Relaxed crystal structures

V2O5 (P42/mbc), relaxed in r2SCAN:
{"group": "P4_2/mbc", "cell": {"a": 9.508, "c": 9.093}, "sites": [["V", "8h", 0.2498, 0.0973, 0], ["V", "4b", 0, 0, 0.25], ["V", "4d", 0, 0.5, 0.25], ["O", "8h", 0.3111, 0.2505, 0], ["O", "16i", 0.1073, 0.0999, 0.1421], ["O", "16i", 0.3543, -0.0002, 0.1411]]}

V2O5 (P3112), relaxed in r2SCAN:
{"group": "P3_112", "cell": {"a": 5.228, "c": 13.341}, "sites": [["V", "3a", 0.5615, 0.4385, "1/3"], ["V", "3b", 0.9781, 0.0219, "5/6"], ["O", "3a", 0.7353, 0.2647, "1/3"], ["O", "6c", 0.2618, 0.0946, 0.7577], ["O", "6c", 0.6695, 0.9479, 0.7622]]}

V2O5 (Ama2), relaxed in r2SCAN:
{"group": "Ama2", "cell": {"a": 9.088, "b": 4.425, "c": 9.037}, "sites": [["V", "4b", 0.25, 0.3479, 0.24], ["V", "4a", 0, 0, -0.004], ["O", "4b", 0.25, 0.7034, 0.2263], ["O", "8c", 0.1068, 0.2277, 0.1025], ["O", "8c", 0.1082, 0.2779, 0.385]]}

V2O5 (Pnnm), relaxed in r2SCAN:
{"group": "Pnnm", "cell": {"a": 9.041, "b": 4.436, "c": 9.073}, "sites": [["V", "4g", 0.243, 0.3549, 0], ["V", "4e", 0, 0, 0.2475], ["O", "4g", 0.2287, 0.7095, 0], ["O", "8h", 0.104, 0.2338, 0.1423], ["O", "8h", 0.3864, 0.285, 0.1428]]}

V2O5 (Pmc21), relaxed in r2SCAN:
{"group": "Pmc2_1", "cell": {"a": 9.044, "b": 5.242, "c": 8.836}, "sites": [["V", "2a", 0, 0.1126, 0.283], ["V", "2b", 0.5, 0.7019, 0.9344], ["V", "4c", 0.2508, 0.1885, -0.0083], ["O", "2a", 0, 0.3074, 0.418], ["O", "2b", 0.5, 0.7585, 0.7602], ["O", "4c", 0.144, 0.2288, 0.15], ["O", "4c", 0.1403, 0.864, 0.3392], ["O", "4c", 0.357, 0.4505, 0.9577], ["O", "4c", 0.3582, 0.9249, 0.015]]}

V2O5 (P-4m2), relaxed in r2SCAN:
{"group": "P-4m2", "cell": {"a": 6.428, "c": 4.257}, "sites": [["V", "1a", 0, 0, 0], ["V", "1c", 0.5, 0.5, 0.5], ["V", "2g", 0, 0.5, 0.1603], ["O", "2g", 0, 0.5, 0.7885], ["O", "4j", 0.2141, 0, 0.7627], ["O", "4k", 0.2826, 0.5, 0.269]]}

V2O5 (Pnnm), relaxed in HSE06:
{"group": "Pnnm", "cell": {"a": 8.688, "b": 5.613, "c": 9.023}, "sites": [["V", "4g", 0.243, 0.3176, 0], ["V", "4e", 0, 0, 0.2467], ["O", "4g", 0.1842, 0.5775, 0], ["O", "8h", 0.1209, 0.1612, 0.1418], ["O", "8h", 0.3964, 0.3132, 0.1425]]}
